Relaxed structures from a DFT study of interstitial F in amorphous In-Ga oxide (In:Ga = 1:2)

They can include metastable forms and reference structures, such as a clean host or a free molecule. Learned potentials proposed many of the starting structures, and made any amorphous part.

A periodic cell (FGa48In24O108, charge -1), relaxed in r2SCAN:
181
Lattice="13.0972 0 0 0 13.0972 0 0 0 13.0972" pbc="T T T"
O 9.192 1.363 0
O 10.575 9.381 0.055
O 0.83 6.003 0.193
O 3.102 9.051 0.334
Ga 10.212 11.171 0.342
Ga 13.002 1.808 0.545
O 0.569 10.48 0.495
O 8.326 10.838 0.475
O 11.145 12.747 0.654
In 4.479 0.127 0.843
Ga 2.682 3.232 0.839
O 3.696 5.812 0.916
Ga 8.44 6.053 0.999
O 5.735 11.537 0.972
O 6.716 5.71 1.184
O 6.241 1.445 1.331
O 12.707 8.14 1.259
Ga 11.113 4.197 1.353
O 0.655 0.457 1.488
O 3.133 1.562 1.504
O 11.51 2.422 1.51
O 9.059 7.762 1.661
O 9.356 4.614 1.786
In 10.001 1.006 1.911
Ga 0.085 6.493 1.951
In 12.803 11.773 2.017
In 1.805 9.119 2.083
Ga 7.035 10.834 2.068
O 10.936 10.779 2.311
O 12.551 4.799 2.4
In 10.967 8.658 2.36
O 6.778 9.034 2.435
O 3.217 12.175 2.369
O 2.508 4.014 2.525
Ga 3.102 5.799 2.624
O 1.724 7.045 2.647
Ga 2.069 0.499 2.691
Ga 6.702 2.057 2.955
O 3.592 9.407 3.187
O 8.481 1.528 3.285
Ga 8.195 8.189 3.348
O 8.237 11.828 3.258
O 6.72 3.807 3.439
Ga 8.408 4.592 3.449
O 11.778 7.073 3.438
O 0.657 10.267 3.352
O 10.957 0.083 3.563
O 4.503 6.295 3.709
Ga 3.933 11.134 3.69
O 8.4 6.353 3.839
In 5.195 8.277 3.79
O 5.755 11.169 3.765
Ga 10.039 11.452 3.861
O 0.511 12.775 3.916
O 9.585 9.335 3.996
O 0.308 2.573 4.134
O 5.854 0.928 4.175
Ga 2.271 3.136 4.228
Ga 12.961 4.36 4.162
O 2.627 1.268 4.268
Ga 6.873 12.42 4.434
Ga 12.397 1.034 4.62
O 9.494 3.816 4.636
O 4.064 3.22 4.829
O 1.58 4.803 4.828
Ga 9.152 2.029 4.937
In 5.386 4.774 4.922
O 7.041 8.059 4.883
Ga 1.089 11.271 4.86
Ga 4.256 1.408 5.102
Ga 11.386 6.835 5.226
O 2.934 11.525 5.23
O 10.936 1.986 5.443
O 11.794 5.003 5.401
O 10.578 11.426 5.676
Ga 8.041 6.584 5.764
O 11.926 8.529 5.843
O 4.929 9.123 5.803
O 7.123 5.011 6.01
O 2.208 8.091 5.959
O 9.759 7.144 6.114
In 10.032 9.365 6.208
O 7.26 12.587 6.17
Ga 10.795 3.702 6.254
O 12.857 0.434 6.404
O 8.011 2.026 6.351
In 2.317 5.953 6.45
O 4.379 5.743 6.495
F 0.263 6.646 6.511
Ga 0.516 8.628 6.52
Ga 6.619 9.05 6.51
O 8.101 10.133 6.537
O 0.637 10.513 6.451
O 4.564 0.304 6.556
Ga 3.561 8.827 6.941
Ga 6.438 1.029 6.951
O 2.358 2.281 7.041
O 5.725 2.755 7.017
Ga 3.356 12.057 7.026
Ga 11.335 12.554 6.964
O 9.421 4.362 7.309
O 7.226 7.489 7.35
Ga 7.553 3.662 7.351
Ga 1.077 1.14 7.602
Ga 7.465 11.476 7.722
O 10.357 0.765 7.813
O 11.889 3.278 7.84
O 3.457 10.4 7.934
O 1.883 12.614 7.972
In 3.986 2.859 8.164
O 1.538 5.021 8.205
In 5.524 6.217 8.266
O 3.63 7.58 8.325
O 10.122 9.14 8.332
O 6.24 10.129 8.268
O 6.639 0.025 8.523
O 11.681 5.907 8.488
O 0.601 8.698 8.474
O 11.861 11.626 8.474
In 0.697 10.936 8.604
Ga 12.925 4.576 8.687
Ga 9.884 5.344 8.745
O 7.215 5.009 8.754
Ga 11.486 1.773 8.908
O 7.835 2.602 8.995
O 4.292 4.72 9.109
In 8.21 8.31 9.126
O 8.73 11.732 9.091
In 8.697 0.781 9.204
O 0.187 1.462 9.24
In 11.66 7.86 9.251
Ga 4.835 10.536 9.44
O 4.13 12.309 9.574
O 9.651 6.918 9.723
O 4.832 1.878 9.777
Ga 2.617 4.931 9.766
O 6.443 7.453 9.77
In 2.254 8.157 9.777
In 10.458 10.737 9.79
Ga 5.648 0.219 10.23
Ga 7.72 3.977 10.209
O 10.346 1.479 10.332
O 2.422 3.183 10.273
O 9.569 4.454 10.393
O 13.001 4.055 10.517
O 11.959 9.527 10.493
O 1.531 11.108 10.531
O 4.12 9.217 10.627
O 1.862 6.268 10.716
O 8.672 9.546 10.828
Ga 2.74 12.468 10.79
Ga 0.814 2.278 10.929
O 7.459 0.427 11.008
O 5.915 11.238 10.96
Ga 5.456 7.897 11.156
Ga 3.785 2.201 11.278
O 11.903 6.812 11.252
O 2.259 1.006 11.377
In 7.913 11.469 11.358
Ga 10.201 5.881 11.452
O 4.475 6.46 11.614
O 1.349 8.615 11.627
O 10.049 11.953 11.591
O 6.894 3.723 11.829
Ga 12.964 5.305 11.907
Ga 10.657 0.701 11.996
O 5.052 0.86 12.046
O 12.447 1.361 11.955
Ga 1.895 10.302 12.321
O 8.837 6.635 12.393
In 12.422 8.711 12.351
O 3.272 11.629 12.435
O 6.334 8.736 12.537
In 7.14 1.774 12.59
O 4.005 3.452 12.654
In 2.63 6.981 12.664
In 4.873 10.242 12.697
O 11.284 4.892 12.776
In 8.483 8.709 12.802
In 5.387 5.048 12.911
O 1.076 3.082 12.985

A periodic cell (FGa48In24O108, charge -1), relaxed in HSE06:
181
Lattice="13.0972 0 0 0 13.0972 0 0 0 13.0972" pbc="T T T"
O 9.196 1.355 0.008
O 10.568 9.399 0.051
O 0.831 5.998 0.177
O 3.101 9.029 0.32
Ga 10.202 11.178 0.331
Ga 13.001 1.791 0.55
O 0.581 10.453 0.497
O 8.321 10.845 0.47
O 11.138 12.739 0.661
Ga 2.686 3.221 0.843
In 4.502 0.139 0.86
O 3.689 5.805 0.897
Ga 8.439 6.07 1.006
O 5.725 11.53 0.974
O 6.725 5.68 1.153
O 12.648 8.109 1.229
O 6.254 1.45 1.329
Ga 11.111 4.201 1.357
O 0.644 0.443 1.505
O 3.13 1.55 1.499
O 11.509 2.427 1.503
O 9.047 7.78 1.663
O 9.364 4.64 1.795
In 10.016 1.007 1.912
Ga 0.085 6.501 1.938
In 12.821 11.747 2.007
In 1.849 9.121 2.075
Ga 7.028 10.84 2.076
O 10.962 10.777 2.332
O 12.536 4.821 2.409
In 10.955 8.659 2.357
O 3.233 12.185 2.371
O 2.524 4.02 2.523
O 6.775 9.046 2.459
Ga 3.11 5.809 2.602
O 1.728 7.056 2.615
Ga 2.071 0.493 2.693
Ga 6.716 2.064 2.953
O 3.622 9.409 3.179
O 8.498 1.547 3.273
O 0.706 10.275 3.327
O 8.24 11.83 3.265
O 6.719 3.81 3.438
Ga 8.401 4.6 3.449
O 11.79 7.107 3.449
Ga 8.196 8.201 3.358
O 10.941 0.1 3.58
O 4.509 6.302 3.69
Ga 3.943 11.137 3.683
O 8.363 6.358 3.828
In 5.204 8.274 3.805
O 5.759 11.197 3.756
Ga 10.049 11.458 3.864
O 0.507 12.77 3.927
O 9.587 9.338 3.995
O 0.308 2.578 4.132
O 5.868 0.942 4.175
Ga 2.279 3.145 4.218
Ga 12.96 4.363 4.165
O 2.644 1.286 4.253
Ga 6.879 12.431 4.438
Ga 12.397 1.04 4.627
O 9.484 3.83 4.639
O 4.064 3.232 4.844
O 1.578 4.799 4.83
Ga 9.158 2.043 4.931
In 5.376 4.79 4.916
O 7.043 8.067 4.893
Ga 1.099 11.265 4.85
Ga 4.268 1.422 5.102
Ga 11.383 6.848 5.222
O 2.939 11.523 5.216
O 10.937 2.012 5.445
O 11.788 5.012 5.393
O 10.58 11.419 5.68
Ga 8.03 6.587 5.762
O 4.937 9.113 5.808
O 11.92 8.52 5.886
O 7.106 5.016 6.003
O 2.207 8.077 5.988
O 9.747 7.157 6.082
In 10.028 9.363 6.211
O 7.258 12.581 6.175
O 8.008 2.03 6.335
Ga 10.784 3.723 6.254
O 12.844 0.447 6.416
O 0.65 10.505 6.439
O 4.566 0.299 6.54
O 4.373 5.774 6.481
In 2.313 5.941 6.452
F 0.269 6.641 6.518
Ga 0.518 8.624 6.537
Ga 6.624 9.048 6.523
O 8.105 10.129 6.555
Ga 3.569 8.821 6.945
Ga 6.449 1.022 6.955
O 5.726 2.734 7.025
Ga 3.358 12.055 7.006
Ga 11.336 12.545 6.97
O 2.373 2.267 7.081
Ga 7.546 3.661 7.341
O 9.409 4.39 7.305
O 7.227 7.486 7.355
Ga 1.08 1.132 7.611
Ga 7.467 11.475 7.73
O 10.36 0.749 7.825
O 11.854 3.299 7.862
O 3.476 10.407 7.917
O 1.881 12.601 7.95
In 4.004 2.838 8.176
O 1.525 5.013 8.201
In 5.511 6.213 8.266
O 3.645 7.598 8.34
O 10.11 9.131 8.337
O 6.24 10.137 8.268
O 6.646 0.025 8.529
O 11.68 5.914 8.51
O 0.606 8.713 8.486
O 11.863 11.604 8.47
In 0.701 10.938 8.591
Ga 12.917 4.577 8.698
O 7.17 4.98 8.751
Ga 9.894 5.333 8.753
Ga 11.48 1.774 8.905
O 7.859 2.597 8.979
O 4.266 4.713 9.071
In 8.208 8.295 9.132
O 8.733 11.737 9.096
In 8.7 0.778 9.215
O 0.182 1.479 9.236
In 11.64 7.86 9.256
Ga 4.835 10.539 9.436
O 4.128 12.304 9.589
O 9.642 6.909 9.719
O 4.829 1.87 9.794
Ga 2.604 4.918 9.754
O 6.436 7.454 9.761
In 2.256 8.16 9.772
In 10.453 10.732 9.784
Ga 5.646 0.21 10.241
Ga 7.708 3.961 10.196
O 10.347 1.474 10.331
O 2.421 3.189 10.308
O 9.548 4.463 10.396
O 13.012 4.065 10.526
O 11.925 9.507 10.5
O 1.527 11.102 10.517
O 4.128 9.221 10.625
O 1.901 6.283 10.697
O 8.662 9.547 10.823
Ga 2.739 12.453 10.8
Ga 0.816 2.275 10.937
O 7.458 0.425 11.015
O 5.923 11.244 10.958
Ga 5.46 7.901 11.153
Ga 3.782 2.189 11.291
O 11.886 6.806 11.257
In 7.916 11.468 11.346
O 2.258 0.997 11.364
Ga 10.184 5.884 11.455
O 4.498 6.461 11.626
O 1.338 8.606 11.616
O 10.046 11.954 11.585
O 6.89 3.697 11.815
Ga 12.935 5.305 11.916
Ga 10.652 0.701 11.996
O 12.444 1.357 11.96
O 5.048 0.847 12.057
In 12.409 8.703 12.346
Ga 1.893 10.278 12.309
O 8.848 6.658 12.407
O 3.262 11.599 12.427
O 6.337 8.752 12.525
In 7.152 1.769 12.592
In 2.633 6.968 12.645
O 4.016 3.436 12.669
In 4.878 10.249 12.686
O 11.269 4.888 12.777
In 8.485 8.725 12.798
In 5.383 5.038 12.904
O 1.081 3.057 13.002
